Relaxed structures from a DFT study of interstitial H in amorphous Ga-Zn oxide (Ga:Zn = 2:1)

They can include metastable forms and reference structures, such as a clean host or a free molecule. Learned potentials proposed many of the starting structures, and made any amorphous part.

A periodic cell (Ga48HO96Zn24, charge -1), relaxed in r2SCAN:
169
Lattice="12.835 0 0 0 12.835 0 0 0 12.835" pbc="T T T"
Ga 4.982 2.201 0.029
Ga 12.24 6.449 0.011
Ga 9.178 8.028 0.069
O 1.415 10.02 0.222
Ga 10.948 3.244 0.286
O 9.242 3.702 0.419
O 3.754 8.272 0.42
O 6.726 2.519 0.491
O 11.592 12.112 0.502
O 8.975 0.307 0.635
O 9.371 9.852 0.617
Ga 1.895 1.516 0.742
O 3.049 5.444 0.843
O 5.676 5.982 0.88
O 10.877 7.356 0.893
Ga 3.253 9.977 0.864
O 0.733 7.087 1.108
Ga 0.268 11.212 1.112
O 3.647 1.729 1.189
Ga 7.569 1.154 1.521
O 8.558 6.991 1.523
Ga 4.117 6.873 1.55
O 6.201 12.8 1.596
Zn 10.632 0.401 1.924
O 12.041 9.832 1.943
O 11.151 2.516 2.024
Zn 1.618 5.596 2.069
Ga 6.906 6.615 2.073
Ga 0.062 8.258 2.341
Ga 10.237 10.032 2.256
O 1.1 1.73 2.464
Ga 10.141 6.932 2.619
O 5.585 7.853 2.573
O 3.652 10.568 2.584
O 1.1 11.668 2.739
O 0.065 4.803 2.785
O 8.159 2.183 2.902
O 5.009 3.855 2.881
O 9.803 11.675 2.899
Zn 5.028 12.046 2.941
Zn 3.734 2.36 3.039
Ga 12.688 3.021 2.956
Zn 9.63 3.429 3.058
O 3.203 6.415 3.193
Zn 6.794 3.508 3.35
O 1.543 8.702 3.349
O 9.559 8.682 3.34
O 7.286 5.458 3.469
O 11.823 7.338 3.515
Ga 0.582 0.342 3.646
O 10.231 5.278 3.556
Ga 2.147 10.396 3.689
O 11.594 0.549 3.854
O 4.481 0.811 3.878
Ga 4.099 4.967 3.996
Ga 5.679 9.02 3.965
O 6.16 10.795 4.006
O 2.727 3.696 4.121
Ga 12.125 5.724 4.35
Zn 2.078 7.338 4.599
Ga 10.192 11.99 4.671
O 12.683 3.034 4.828
O 7.087 8.064 4.885
Ga 8.735 8.94 4.969
O 9.699 3.061 5.135
Ga 6.812 6.194 5.079
O 6.668 2.797 5.197
O 0.986 5.733 5.201
O 4.347 9.001 5.208
O 1.356 0.479 5.271
Ga 5.441 1.387 5.318
O 8.684 10.762 5.329
Ga 1.404 3.898 5.355
O 5.025 5.855 5.353
Zn 11.266 1.815 5.537
Zn 9.676 4.944 5.54
O 2.148 10.611 5.472
O 11.509 11.094 5.555
Ga 6.971 11.357 5.582
O 9.461 0.548 5.727
Ga 8.244 2.022 5.796
O 6.825 0.322 5.98
O 11.306 5.77 6.099
Ga 2.885 0.644 6.275
O 7.999 5.533 6.307
Ga 3.967 10.498 6.27
O 4.279 12.303 6.28
O 4.07 2.097 6.358
Zn 4.468 7.479 6.426
O 9.584 8.364 6.445
Zn 0.169 12.099 6.392
O 2.544 7.388 6.476
O 12.651 8.502 6.651
Zn 11.071 9.624 6.699
O 2.102 4.005 7.044
Zn 1.518 9.258 6.956
O 6.007 10.569 7.026
O 11.763 0.655 7.102
Ga 12.05 6.927 7.334
Ga 2.038 5.833 7.373
Zn 9.876 12.72 7.512
O 8.121 2.844 7.624
Zn 9.07 7.24 7.838
Zn 5.777 12.445 7.846
O 2.004 0.488 7.907
Zn 4.721 3.011 7.934
Ga 7.509 4.616 7.878
O 5.612 7.482 7.949
O 3.106 10.071 7.859
O 0.532 11.008 8.016
O 5.721 4.595 8.323
Zn 1.896 2.478 8.432
O 12.797 2.804 8.414
O 0.56 6.254 8.43
O 10.429 10.94 8.43
Zn 6.057 9.273 8.484
O 7.968 12.505 8.534
O 10.868 7.544 8.624
O 5.965 1.459 8.727
Ga 2.322 11.611 8.65
Ga 11.806 1.32 8.818
O 8.292 5.93 8.92
O 3.088 6.069 8.884
Ga 7.873 1.554 8.995
Ga 4.907 6.134 8.999
O 9.995 1.265 9.089
H 12.684 3.425 9.187
Ga 12.077 11.094 9.322
O 4.23 12.221 9.267
O 3.495 2.526 9.436
O 7.791 9.631 9.532
Ga 8.824 11.136 9.471
Ga 4.529 1.105 9.917
Ga 1.498 6.584 10.068
O 12.318 12.801 10.113
Ga 11.341 7.971 10.313
O 5.202 9.38 10.384
O 2.031 11.067 10.408
O 12.274 9.665 10.517
O 2.219 8.193 10.645
Zn 8.204 6.525 10.733
Zn 3.997 10.927 10.705
O 8.093 2.011 10.792
O 5.02 6.456 10.812
O 9.599 11.803 11.021
Zn 9.71 0.96 11.067
O 1.717 5.075 11.068
O 12.651 6.984 11.112
Ga 0.291 3.756 11.198
O 9.831 7.566 11.223
Ga 6.878 9.435 11.188
Ga 1.224 9.626 11.201
Zn 4.045 8.045 11.33
O 7.344 4.876 11.43
O 5.039 0.853 11.638
Ga 12.36 0.317 11.968
O 11.237 1.778 12.006
O 4.58 3.789 11.971
Ga 5.696 5.298 12.038
O 7.441 7.925 12.014
Ga 7.933 3.287 12.098
O 7.136 11.019 12.084
Ga 2.844 4.341 12.281
O 1.581 2.998 12.562
O 4.139 11.06 12.588
O 12.092 4.604 12.669
Ga 8.837 11.456 12.673
Zn 5.679 12.137 12.719
O 1.134 0.062 12.824

A periodic cell (Ga48HO96Zn24, charge -1), relaxed in HSE06:
169
Lattice="12.835 0 0 0 12.835 0 0 0 12.835" pbc="T T T"
Ga 4.98 2.203 0.026
Ga 12.228 6.433 0
Ga 9.177 8.031 0.067
O 1.416 10.03 0.211
Ga 10.947 3.244 0.283
O 9.247 3.708 0.397
O 3.76 8.287 0.426
O 6.727 2.507 0.475
O 11.612 12.118 0.504
O 9.373 9.852 0.62
O 8.966 0.289 0.662
Ga 1.903 1.52 0.75
O 3.046 5.475 0.821
O 5.677 5.994 0.88
O 10.863 7.329 0.884
Ga 3.252 9.989 0.854
O 0.712 7.079 1.098
Ga 0.264 11.201 1.112
O 3.652 1.735 1.19
Ga 7.563 1.155 1.521
Ga 4.12 6.884 1.547
O 8.55 7.014 1.532
O 6.197 12.805 1.598
Zn 10.634 0.389 1.924
O 12.035 9.816 1.923
O 11.157 2.527 2.023
Zn 1.618 5.606 2.056
Ga 6.904 6.619 2.074
Ga 0.057 8.251 2.332
Ga 10.237 10.023 2.258
O 1.097 1.721 2.466
Ga 10.137 6.928 2.612
O 5.588 7.855 2.579
O 3.63 10.584 2.57
O 1.074 11.657 2.744
O 0.077 4.793 2.787
O 8.155 2.198 2.885
O 5.014 3.861 2.883
O 9.825 11.662 2.911
Zn 5.03 12.046 2.946
Zn 3.75 2.363 3.043
Ga 12.694 3.016 2.954
Zn 9.642 3.419 3.063
O 3.21 6.412 3.183
O 1.533 8.697 3.341
O 9.57 8.679 3.346
Zn 6.794 3.512 3.362
O 7.289 5.463 3.466
O 11.819 7.333 3.499
Ga 0.576 0.338 3.648
O 10.234 5.281 3.556
Ga 2.136 10.389 3.675
O 11.594 0.556 3.858
O 4.489 0.814 3.886
Ga 4.104 4.972 3.99
Ga 5.692 9.012 3.973
O 6.154 10.787 4.012
O 2.741 3.703 4.13
Ga 12.121 5.727 4.336
Zn 2.077 7.33 4.591
Ga 10.179 11.991 4.681
O 12.703 3.026 4.822
O 7.101 8.059 4.88
Ga 8.742 8.941 4.968
O 9.702 3.058 5.141
Ga 6.822 6.193 5.074
O 6.676 2.772 5.196
O 0.975 5.738 5.182
O 4.37 8.996 5.22
O 1.361 0.45 5.267
Ga 5.443 1.375 5.328
Ga 1.406 3.916 5.343
O 5.038 5.857 5.339
O 8.671 10.759 5.318
Zn 11.273 1.819 5.537
Zn 9.686 4.941 5.541
O 2.162 10.581 5.455
O 11.493 11.111 5.574
Ga 6.962 11.348 5.588
O 9.45 0.548 5.734
Ga 8.251 2.026 5.808
O 6.813 0.305 5.995
O 11.312 5.777 6.093
Ga 2.885 0.636 6.272
O 8 5.524 6.302
Ga 3.962 10.491 6.265
O 4.27 12.291 6.272
O 4.075 2.08 6.369
Zn 4.472 7.468 6.424
O 9.581 8.376 6.449
Zn 0.149 12.122 6.411
O 2.547 7.371 6.468
O 12.65 8.501 6.668
Zn 11.076 9.626 6.702
Zn 1.52 9.26 6.943
O 2.101 4.017 7.031
O 6.006 10.571 7.035
O 11.755 0.678 7.119
Ga 12.059 6.922 7.334
Ga 2.049 5.833 7.384
Zn 9.88 12.738 7.528
O 8.111 2.844 7.63
Zn 9.088 7.24 7.844
Zn 5.76 12.449 7.837
O 2.004 0.489 7.901
Zn 4.732 3.003 7.946
Ga 7.51 4.622 7.878
O 3.097 10.081 7.852
O 5.601 7.481 7.96
O 0.524 11.021 8.021
O 5.724 4.601 8.318
Zn 1.899 2.483 8.423
O 12.794 2.821 8.381
O 0.566 6.249 8.428
Zn 6.056 9.271 8.492
O 10.431 10.953 8.451
O 7.987 12.521 8.545
O 10.88 7.529 8.628
Ga 2.315 11.613 8.645
O 5.963 1.452 8.738
Ga 11.809 1.346 8.834
O 8.296 5.927 8.917
O 3.091 6.072 8.889
Ga 7.866 1.557 9.001
Ga 4.908 6.131 9.006
O 10.004 1.291 9.095
H 12.675 3.464 9.114
Ga 12.079 11.104 9.331
O 4.22 12.226 9.265
O 3.497 2.518 9.434
O 7.784 9.653 9.542
Ga 8.825 11.147 9.48
Ga 4.525 1.1 9.92
Ga 1.491 6.572 10.075
O 12.312 12.811 10.12
Ga 11.344 7.97 10.313
O 5.203 9.376 10.394
O 2.026 11.053 10.395
O 12.277 9.662 10.51
Zn 8.219 6.51 10.739
O 2.209 8.179 10.657
Zn 3.99 10.922 10.694
O 8.095 2.018 10.789
O 5.013 6.445 10.816
O 9.58 11.81 11.035
Zn 9.712 0.963 11.058
O 1.713 5.052 11.05
O 12.646 6.978 11.109
Ga 0.304 3.708 11.196
O 9.837 7.573 11.223
Ga 6.877 9.438 11.192
Ga 1.222 9.62 11.196
Zn 4.042 8.038 11.334
O 7.336 4.874 11.438
O 5.032 0.858 11.638
Ga 12.371 0.329 11.973
O 11.225 1.764 12.029
O 4.574 3.796 11.987
Ga 5.692 5.299 12.045
O 7.452 7.929 12.004
Ga 7.931 3.286 12.095
O 7.131 11.008 12.103
Ga 2.839 4.352 12.281
O 1.59 3.012 12.594
O 12.088 4.593 12.65
O 4.135 11.064 12.575
Ga 8.826 11.453 12.683
Zn 5.673 12.139 12.722
O 1.143 0.08 12.818

A periodic cell (Ga48HO96Zn24, charge -1), relaxed in r2SCAN:
169
Lattice="12.835 0 0 0 12.835 0 0 0 12.835" pbc="T T T"
Ga 5.05 2.204 0.041
O 1.228 12.819 0.046
Ga 10.54 3.225 0.131
Ga 9.156 8.036 0.101
O 1.405 9.969 0.278
O 6.836 2.54 0.425
O 3.779 8.261 0.406
O 2.994 5.479 0.548
Ga 1.908 1.502 0.746
O 9.367 9.854 0.685
O 11.643 12.221 0.673
O 8.95 0.235 0.789
O 5.68 5.925 0.875
O 10.848 7.283 0.872
Ga 3.249 9.948 0.882
O 0.694 7.079 0.956
O 3.649 1.8 1.176
Ga 0.296 11.224 1.169
Ga 7.546 1.172 1.54
Ga 4.107 6.806 1.464
O 6.11 0.069 1.635
O 8.547 7.001 1.573
O 10.964 2.585 1.919
Zn 1.625 5.579 1.859
O 12.054 9.809 1.941
Zn 10.605 0.417 2.012
Ga 6.881 6.614 2.085
Ga 0.083 8.215 2.255
Ga 10.265 10.041 2.306
O 1 1.729 2.412
O 0.049 4.837 2.543
Ga 10.165 6.947 2.636
O 5.55 7.826 2.588
O 3.648 10.561 2.596
Ga 12.594 3.072 2.716
O 1.059 11.68 2.835
O 8.143 2.262 2.871
O 4.999 3.846 2.877
Zn 3.756 2.33 3.046
O 9.901 11.654 3.047
Zn 5.011 12.036 2.984
O 3.155 6.311 3.056
Zn 9.632 3.425 3.204
O 1.563 8.67 3.289
Zn 6.779 3.541 3.402
O 9.615 8.681 3.402
O 10.238 5.288 3.549
O 7.272 5.476 3.503
O 11.889 7.283 3.467
Ga 0.55 0.39 3.7
Ga 2.139 10.372 3.686
O 11.561 0.649 3.916
O 4.44 0.788 3.938
Ga 4.052 4.937 3.985
Ga 5.665 9.011 3.971
O 6.161 10.788 4.029
O 2.744 3.61 4.181
Ga 12.156 5.612 4.264
Zn 2.049 7.269 4.525
O 12.518 3.276 4.597
Ga 10.191 12.134 4.789
O 7.095 8.091 4.892
Ga 8.747 8.975 5.006
O 1.018 5.645 5.112
Ga 6.759 6.23 5.096
O 6.656 2.807 5.232
O 9.598 3.203 5.195
O 4.336 8.993 5.221
O 1.345 0.706 5.29
Ga 5.451 1.385 5.341
Ga 1.333 3.776 5.319
O 4.963 5.879 5.316
O 8.699 10.807 5.374
Zn 11.213 2.049 5.507
Zn 9.641 5.108 5.543
O 2.161 10.639 5.453
Ga 6.962 11.347 5.621
O 9.506 0.71 5.849
Ga 8.224 2.09 5.911
O 6.829 0.316 5.992
O 11.329 5.819 6.039
O 11.338 11.625 6.145
Ga 2.912 0.658 6.25
O 7.949 5.591 6.34
Ga 3.939 10.49 6.279
O 4.282 12.29 6.312
O 4.097 2.099 6.399
O 2.44 7.338 6.428
Zn 4.353 7.467 6.438
O 9.579 8.448 6.514
O 12.539 8.66 6.655
Zn 1.424 9.368 6.894
Zn 11.007 9.821 6.893
Zn 0.155 12.717 6.862
O 12.169 1.681 7.14
O 1.788 3.878 7.098
O 5.991 10.554 7.065
Ga 1.921 5.756 7.309
Ga 11.979 7.037 7.257
Zn 10.036 12.676 7.563
O 8.093 2.875 7.702
O 3.028 10.053 7.845
O 1.991 0.438 7.864
Ga 7.482 4.653 7.913
Zn 8.992 7.319 7.889
Zn 5.75 12.425 7.859
Zn 4.766 2.943 7.992
O 5.489 7.463 7.961
O 0.44 11.153 8.131
O 5.693 4.576 8.321
O 0.462 6.267 8.348
Zn 5.985 9.233 8.519
O 8.046 12.487 8.507
Zn 1.855 2.403 8.566
O 10.812 7.459 8.632
O 10.403 10.829 8.595
Ga 2.278 11.571 8.701
O 5.998 1.379 8.777
Ga 11.688 2.244 8.812
O 2.998 5.954 8.836
O 10.121 1.266 8.919
Ga 7.913 1.502 9.027
O 8.19 6.001 8.953
Ga 4.821 6.08 8.988
H 11.515 4.737 9.243
O 4.176 12.182 9.314
O 3.547 2.48 9.463
Ga 12.047 11.045 9.509
Ga 8.754 11.087 9.499
O 7.69 9.604 9.577
O 11.355 3.911 9.718
O 0.416 2.228 9.826
Ga 4.546 1.053 9.968
Ga 1.377 6.442 10.026
Ga 11.302 7.896 10.315
O 5.136 9.31 10.431
O 2.017 10.919 10.436
O 11.989 12.566 10.454
O 12.292 9.504 10.559
O 2.147 7.998 10.712
Zn 10.035 0.793 10.836
O 8.305 1.895 10.784
O 1.498 4.778 10.832
O 5.018 6.348 10.805
Zn 8.17 6.497 10.792
Zn 3.966 10.875 10.753
O 12.549 6.784 11.047
O 9.414 11.771 11.074
Ga 0.057 3.51 11.163
O 9.777 7.589 11.236
Zn 3.998 7.923 11.323
Ga 6.807 9.387 11.25
Ga 1.218 9.49 11.262
O 7.445 4.801 11.554
O 5.088 0.83 11.678
O 11.465 1.926 11.918
O 4.547 3.733 11.934
Ga 5.726 5.186 12.037
Ga 12.44 0.325 12.078
Ga 8.223 3.204 12.096
Ga 2.747 4.234 12.083
O 7.405 7.889 12.076
O 7.045 10.916 12.242
O 1.475 2.925 12.516
O 11.889 4.482 12.54
O 4.078 11.089 12.625
Ga 8.748 11.445 12.74
Ga 12.163 6.316 12.806
Zn 5.635 12.119 12.787

A periodic cell (Ga48HO96Zn24, charge -1), relaxed in HSE06:
169
Lattice="12.835 0 0 0 12.835 0 0 0 12.835" pbc="T T T"
Ga 5.04 2.206 0.039
O 1.223 12.826 0.05
Ga 10.545 3.211 0.127
Ga 9.154 8.045 0.087
O 1.405 9.979 0.271
O 6.829 2.523 0.408
O 3.776 8.263 0.418
O 2.984 5.484 0.561
Ga 1.907 1.503 0.747
O 9.37 9.857 0.68
O 11.648 12.224 0.671
O 8.939 0.223 0.806
O 5.674 5.931 0.883
O 10.822 7.258 0.851
Ga 3.247 9.95 0.878
O 0.673 7.076 0.965
O 3.643 1.811 1.176
Ga 0.29 11.222 1.166
Ga 7.539 1.172 1.537
Ga 4.103 6.806 1.468
O 6.109 0.066 1.642
O 8.531 7.03 1.567
O 10.969 2.582 1.915
Zn 1.619 5.597 1.885
O 12.044 9.804 1.922
Zn 10.603 0.404 2.013
Ga 6.876 6.625 2.083
Ga 0.075 8.221 2.254
Ga 10.259 10.036 2.304
O 1.001 1.724 2.411
O 0.021 4.827 2.505
Ga 10.14 6.954 2.617
O 5.551 7.831 2.592
O 3.621 10.57 2.589
Ga 12.597 3.067 2.713
O 8.14 2.281 2.844
O 1.035 11.673 2.834
O 5 3.845 2.881
Zn 5.008 12.033 2.992
Zn 3.756 2.337 3.052
O 3.168 6.313 3.059
O 9.914 11.643 3.058
Zn 9.64 3.425 3.193
O 1.542 8.665 3.302
Zn 6.779 3.547 3.398
O 11.854 7.301 3.437
O 9.6 8.686 3.398
O 10.23 5.3 3.541
O 7.288 5.479 3.485
Ga 0.546 0.39 3.696
Ga 2.118 10.367 3.672
O 11.561 0.639 3.919
O 4.441 0.792 3.943
Ga 4.064 4.943 3.986
Ga 5.662 8.998 3.984
O 6.145 10.773 4.038
O 2.759 3.625 4.204
Ga 12.125 5.637 4.22
Zn 2.045 7.265 4.542
O 12.543 3.25 4.584
Ga 10.177 12.13 4.795
O 7.1 8.082 4.889
O 0.971 5.661 5.013
Ga 8.74 8.977 5.001
Ga 6.791 6.22 5.082
O 6.673 2.781 5.218
O 9.614 3.2 5.186
O 4.341 8.977 5.238
O 1.348 0.655 5.287
Ga 5.46 1.378 5.338
Ga 1.324 3.839 5.3
O 5.008 5.862 5.301
O 2.156 10.626 5.434
O 8.679 10.804 5.363
Zn 11.226 2.044 5.492
Zn 9.666 5.098 5.548
Ga 6.943 11.333 5.627
O 9.489 0.711 5.837
Ga 8.24 2.103 5.908
O 6.803 0.292 6.008
O 11.34 5.838 6.032
Ga 2.915 0.655 6.24
O 11.31 11.628 6.162
O 7.965 5.578 6.335
Ga 3.916 10.469 6.278
O 4.258 12.265 6.304
O 4.114 2.075 6.409
O 2.506 7.198 6.413
Zn 4.39 7.434 6.435
O 9.555 8.457 6.516
O 12.528 8.665 6.659
Zn 1.323 9.533 6.92
Zn 10.974 9.811 6.901
Zn 0.152 12.738 6.856
O 12.162 1.69 7.138
O 1.786 3.892 7.082
O 5.981 10.551 7.073
Ga 12.023 7.026 7.257
Ga 1.987 5.725 7.39
Zn 10.022 12.684 7.562
O 8.089 2.869 7.697
O 2.996 10.073 7.841
Zn 5.71 12.43 7.832
O 1.996 0.448 7.859
Ga 7.493 4.651 7.91
Zn 9.029 7.297 7.891
Zn 4.786 2.935 7.998
O 5.498 7.459 7.982
O 0.443 11.171 8.127
O 5.708 4.577 8.321
O 0.502 6.279 8.364
Zn 5.997 9.232 8.526
O 8.084 12.495 8.508
Zn 1.864 2.398 8.568
O 10.846 7.438 8.625
O 10.409 10.814 8.615
Ga 2.293 11.6 8.711
O 6.002 1.361 8.784
Ga 11.689 2.26 8.805
O 10.138 1.274 8.919
O 3.03 5.931 8.91
Ga 7.911 1.496 9.022
O 8.211 5.982 8.952
Ga 4.85 6.077 9.013
H 11.495 4.749 9.239
O 4.165 12.192 9.319
O 3.559 2.474 9.456
Ga 12.05 11.043 9.509
Ga 8.766 11.095 9.509
O 7.687 9.631 9.589
O 11.355 3.919 9.703
O 0.413 2.253 9.817
Ga 4.552 1.053 9.972
Ga 1.375 6.451 10.06
Ga 11.307 7.895 10.31
O 5.139 9.313 10.44
O 2.014 10.922 10.43
O 12.307 9.499 10.541
O 12.007 12.555 10.457
O 2.151 8.003 10.732
Zn 10.034 0.804 10.828
O 8.303 1.906 10.768
O 5.053 6.355 10.821
Zn 8.179 6.486 10.794
Zn 3.961 10.87 10.75
O 1.49 4.788 10.859
O 12.547 6.794 11.061
O 9.413 11.785 11.083
Ga 0.06 3.516 11.163
O 9.777 7.61 11.219
Zn 4.009 7.919 11.334
Ga 6.809 9.398 11.253
Ga 1.22 9.496 11.26
O 7.446 4.802 11.577
O 5.073 0.832 11.683
O 11.466 1.915 11.914
O 4.537 3.742 11.95
Ga 12.441 0.321 12.077
Ga 8.218 3.197 12.093
Ga 2.738 4.239 12.106
Ga 5.728 5.183 12.053
O 7.416 7.9 12.063
O 7.049 10.921 12.246
O 1.474 2.921 12.516
O 11.877 4.478 12.521
O 4.085 11.077 12.621
Ga 8.747 11.446 12.742
Ga 12.154 6.307 12.811
Zn 5.633 12.12 12.794

A periodic cell (Ga48O96Zn24), relaxed in r2SCAN:
168
Lattice="12.835 0 0 0 12.835 0 0 0 12.835" pbc="T T T"
Ga 4.892 2.172 0.091
Ga 9.163 8 0.081
O 1.23 12.818 0.082
O 1.163 3.019 0.158
Ga 12.023 3.063 0.214
O 1.419 9.97 0.292
O 6.711 2.529 0.417
O 3.784 8.284 0.419
O 2.932 5.52 0.55
O 9.377 9.823 0.646
O 11.648 12.083 0.627
O 8.98 0.225 0.74
Ga 1.841 1.441 0.914
O 5.617 5.913 0.91
O 10.856 7.308 0.876
Ga 3.267 9.976 0.885
O 0.678 7.048 0.986
O 3.582 1.738 1.25
Ga 0.284 11.145 1.224
Ga 7.583 1.152 1.497
Ga 4.089 6.855 1.508
O 8.552 6.924 1.522
O 6.127 0.089 1.631
O 11.296 2.606 1.89
Zn 1.63 5.589 1.946
Zn 10.658 0.363 1.95
O 12.048 9.758 1.983
Ga 6.88 6.606 2.068
Ga 0.095 8.188 2.301
Ga 10.248 9.999 2.281
O 1.142 1.639 2.643
Ga 10.16 6.913 2.625
O 5.566 7.838 2.57
O 3.67 10.551 2.601
O 8.247 2.366 2.667
O 0.101 4.773 2.651
O 4.996 3.779 2.871
O 1.068 11.604 2.869
Ga 12.778 3.002 2.989
O 9.905 11.629 3.002
Zn 5.034 12.023 2.98
Zn 3.727 2.288 3.137
Zn 9.765 3.43 3.081
O 3.182 6.302 3.086
Zn 6.814 3.522 3.336
O 1.598 8.628 3.298
O 9.577 8.637 3.359
O 10.271 5.262 3.541
O 7.266 5.458 3.473
O 11.875 7.273 3.483
Ga 2.19 10.32 3.716
Ga 0.553 0.257 3.806
O 11.574 0.625 3.872
O 4.43 0.731 3.964
Ga 4.101 4.913 3.982
Ga 5.676 9.006 3.967
O 6.18 10.779 4.018
O 2.747 3.636 4.213
Ga 12.168 5.646 4.318
Zn 2.088 7.268 4.575
O 12.6 3.213 4.807
Ga 10.156 12.038 4.768
O 7.09 8.059 4.884
Ga 8.744 8.926 4.984
O 6.691 2.71 5.117
O 9.632 3.117 5.098
Ga 6.793 6.197 5.082
O 1.028 5.669 5.168
O 4.335 8.985 5.202
O 5 5.846 5.321
O 8.7 10.759 5.336
O 1.337 0.606 5.393
Ga 5.448 1.331 5.362
Ga 1.408 3.826 5.428
Zn 11.208 1.948 5.472
O 2.192 10.612 5.476
Zn 9.677 4.997 5.552
Ga 6.974 11.321 5.619
O 9.497 0.621 5.828
Ga 8.244 2.03 5.849
O 6.837 0.283 6.014
O 11.404 11.518 6.028
O 11.325 5.799 6.052
Ga 2.918 0.658 6.347
O 7.981 5.537 6.316
Ga 3.975 10.478 6.307
O 4.098 2.104 6.392
Zn 4.423 7.465 6.423
O 4.287 12.293 6.387
O 2.512 7.329 6.459
O 9.581 8.405 6.481
O 12.584 8.579 6.633
Zn 11.038 9.742 6.837
Zn 1.44 9.352 6.917
Zn 0.208 12.603 6.864
O 5.989 10.5 7.026
O 11.921 1.406 7.2
O 1.867 3.904 7.189
Ga 12.001 6.975 7.298
Ga 1.977 5.779 7.351
Zn 10.34 12.746 7.504
O 8.104 2.846 7.627
Ga 7.495 4.619 7.887
Zn 9.017 7.274 7.873
O 5.556 7.456 7.949
O 3.059 10.037 7.873
Zn 5.816 12.387 7.916
O 1.977 0.446 7.959
Zn 4.711 2.962 8.002
O 0.486 11.064 8.11
O 5.706 4.562 8.342
O 0.522 6.287 8.4
Zn 6.059 9.223 8.502
O 10.427 10.901 8.51
O 10.823 7.578 8.595
O 7.832 12.414 8.58
Zn 1.773 2.37 8.732
Ga 11.457 2.402 8.711
Ga 2.313 11.553 8.718
O 5.999 1.469 8.788
O 9.974 1.232 8.945
Ga 7.942 1.438 8.922
O 3.056 6.015 8.873
O 8.153 5.99 8.941
Ga 4.886 6.099 8.993
O 11.08 4.146 9.201
O 4.229 12.179 9.32
Ga 8.782 11.1 9.439
O 3.514 2.458 9.491
Ga 12.057 11.019 9.463
O 7.771 9.569 9.559
O 0.191 2.555 9.766
Ga 4.568 1.055 9.955
Ga 1.528 6.549 10.014
Ga 11.295 7.907 10.291
O 12.096 12.579 10.345
Ga 12.483 4.298 10.363
O 5.189 9.337 10.413
O 2.042 10.975 10.469
O 12.288 9.52 10.575
O 8.285 1.847 10.744
O 2.196 8.088 10.747
O 1.449 4.835 10.799
O 4.995 6.389 10.815
Zn 8.108 6.521 10.751
Zn 4.006 10.886 10.756
Zn 10.074 0.787 10.865
O 12.585 6.797 10.978
O 9.489 11.75 11.027
O 9.807 7.495 11.24
Ga 6.864 9.405 11.219
Zn 4.053 8 11.343
Ga 1.22 9.553 11.273
O 7.226 4.793 11.528
O 5.127 0.866 11.676
Ga 7.532 3.062 11.721
Ga 12.468 0.175 12.03
O 4.32 3.703 12.009
O 7.416 7.884 12.047
O 11.387 1.693 12.053
Ga 5.481 5.194 12.088
Ga 2.475 4.23 12.2
O 11.786 4.639 12.202
O 7.092 10.939 12.203
O 4.113 11.106 12.629
Ga 8.809 11.424 12.692
Ga 12.159 6.416 12.755
Zn 5.682 12.124 12.774
